Relaxed structures from a DFT study of Br on S's site at the I2 stacking fault on (0001) in CdS (P63mc)

They can include metastable forms and reference structures, such as a clean host or a free molecule. Learned potentials proposed many of the starting structures, and made any amorphous part.

A guest at one site (BrCd96S95, charge +1), relaxed in r2SCAN:
192
Lattice="12.4917 -7.2121 0 0 14.4242 0 -2.082 -1.202 27.0713" pbc="T T T"
Cd 10.389 -3.594 0.027
Cd 8.353 0 -0.002
Cd 12.48 0.022 -0.002
Cd 6.267 3.618 0.027
Cd 10.397 3.585 -0.002
Cd 4.176 7.234 -0.002
Cd 8.304 7.212 -0.002
Cd 2.082 10.794 0.026
Cd 6.259 10.797 -0.002
Cd 4.417 -0.146 0.093
Cd 2.082 3.897 0.092
Cd 12.24 7.067 0.093
S 6.246 -3.606 2.54
S 8.328 0.001 2.54
S 10.411 3.607 2.54
S 0 7.212 2.54
S 4.164 7.212 2.54
S 8.329 7.213 2.539
S 10.41 -3.606 2.558
S -0.009 -0.005 2.575
S 4.173 -0.005 2.575
S 2.082 3.617 2.575
S 6.246 3.606 2.558
S 2.082 10.819 2.558
Cd 10.388 -6.002 3.417
Cd 4.168 -2.426 3.417
Cd 8.323 -2.401 3.394
Cd 2.082 1.202 3.389
Cd 6.268 1.21 3.417
Cd 10.41 1.202 3.391
Cd -0.017 4.823 3.417
Cd 4.182 4.823 3.417
Cd 8.334 4.812 3.394
Cd 2.082 8.408 3.394
Cd 6.246 8.414 3.391
Cd -0.004 11.998 3.417
S 10.409 -6.009 5.947
S 4.164 -2.405 5.947
S 8.326 -2.403 5.932
S 2.082 1.202 5.923
S 6.247 1.203 5.947
S 10.41 1.203 5.93
S -0.001 4.809 5.947
S 4.165 4.809 5.947
S 8.33 4.81 5.932
S 2.082 8.413 5.932
S 6.247 8.415 5.93
S 0 12.019 5.947
Cd 6.25 -3.609 6.781
Cd 10.405 -3.603 6.784
Cd 0.002 0.001 6.781
Cd 4.162 0.001 6.781
Cd 8.333 -0.001 6.779
Cd 2.082 3.604 6.781
Cd 6.252 3.61 6.783
Cd 10.406 3.604 6.782
Cd -0.001 7.217 6.781
Cd 4.165 7.218 6.779
Cd 8.324 7.211 6.782
Cd 2.082 10.813 6.784
S 6.245 -3.605 9.321
S 10.409 -3.606 9.323
S 0.002 0.002 9.32
S 4.162 0.002 9.32
S 8.329 0 9.319
S 2.082 3.604 9.32
S 6.249 3.609 9.322
S 10.41 3.607 9.321
S 0 7.212 9.321
S 4.164 7.214 9.319
S 8.328 7.213 9.321
S 2.081 10.818 9.323
Cd 6.247 1.203 10.149
Cd 4.164 4.809 10.15
Cd 10.41 -6.01 10.155
Cd 4.163 -2.402 10.154
Cd 8.327 -2.403 10.153
Cd 2.081 1.202 10.161
Cd 10.41 1.202 10.153
Cd 0.001 4.807 10.154
Cd 8.33 4.81 10.159
Cd 2.082 8.414 10.153
Cd 6.246 8.415 10.153
Cd 0 12.022 10.156
S 10.411 -6.01 12.702
S 4.16 -2.401 12.701
S 8.327 -2.403 12.699
S 2.081 1.202 12.706
S 6.246 1.203 12.696
S 10.41 1.202 12.698
S 0 4.804 12.701
S 4.164 4.809 12.696
S 8.332 4.811 12.704
S 2.082 8.414 12.699
S 6.246 8.415 12.698
S 0 12.022 12.702
Cd 8.328 -4.807 13.527
Cd 2.08 -1.201 13.539
Cd 6.245 -1.201 13.526
Cd 10.41 -1.202 13.526
Cd -0.001 2.402 13.539
Cd 4.166 2.406 13.526
Cd 8.328 2.404 13.526
Cd 2.082 6.01 13.526
Cd 6.245 6.011 13.526
Cd 10.413 6.012 13.54
Cd 0 9.617 13.527
Cd 4.164 9.618 13.526
S 8.327 -4.807 16.078
S 2.078 -1.199 16.093
S 6.247 -1.202 16.077
S 10.409 -1.201 16.077
S 0 2.4 16.093
S 4.165 2.405 16.077
S 8.327 2.404 16.077
S 2.082 6.011 16.077
S 6.244 6.01 16.077
S 10.414 6.013 16.093
S 0 9.616 16.078
S 4.164 9.616 16.077
Cd 6.245 -3.605 16.902
Cd 10.406 -3.603 16.901
Cd 0 0.001 16.934
Cd 4.167 0.002 16.901
Cd 8.328 0 16.904
Cd 2.085 3.609 16.901
Cd 6.247 3.607 16.902
Cd 10.409 3.602 16.901
Cd 0 7.212 16.902
Cd 4.164 7.213 16.904
Cd 8.324 7.214 16.901
Cd 2.082 10.815 16.901
S 6.244 -3.604 19.456
S 10.401 -3.6 19.458
S 0 0.001 19.501
S 4.174 0.005 19.457
S 8.328 0 19.458
S 2.091 3.612 19.457
S 6.248 3.608 19.456
S 10.409 3.596 19.457
S 0 7.21 19.456
S 4.164 7.213 19.458
S 8.318 7.217 19.457
S 2.082 10.808 19.458
Cd 8.322 -4.804 20.277
Cd 2.107 -1.216 20.255
Cd 6.251 -1.204 20.279
Cd 10.409 -1.196 20.279
Cd 0 2.433 20.255
Cd 4.17 2.408 20.277
Cd 8.323 2.401 20.279
Cd 2.082 6.016 20.278
Cd 6.241 6.008 20.279
Cd 10.385 5.996 20.255
Cd 0 9.61 20.277
Cd 4.169 9.613 20.279
S 8.323 -4.805 22.836
S 2.117 -1.221 22.832
S 6.25 -1.207 22.835
S 10.413 -1.196 22.836
S 0 2.444 22.833
S 4.17 2.407 22.836
S 8.322 2.403 22.835
S 2.08 6.017 22.835
S 6.242 6.005 22.835
S 10.376 5.991 22.832
S 0.001 9.61 22.836
S 4.171 9.616 22.836
Cd 0.001 0 23.323
Cd 6.243 -3.604 23.674
Cd 10.388 -3.592 23.654
Cd 4.188 0.012 23.655
Cd 8.328 0 23.655
Cd 2.104 3.621 23.654
Cd 6.249 3.608 23.674
Cd 10.409 3.58 23.654
Cd 0 7.209 23.674
Cd 4.164 7.212 23.655
Cd 8.305 7.224 23.654
Cd 2.084 10.793 23.654
S 6.24 -3.602 26.227
S 10.377 -3.593 26.213
Br 0.001 0 26.218
S 4.192 0.022 26.213
S 8.328 0 26.208
S 2.115 3.619 26.213
S 6.253 3.61 26.227
S 10.415 3.571 26.213
S 0.001 7.204 26.227
S 4.164 7.212 26.208
S 8.301 7.234 26.213
S 2.077 10.783 26.213
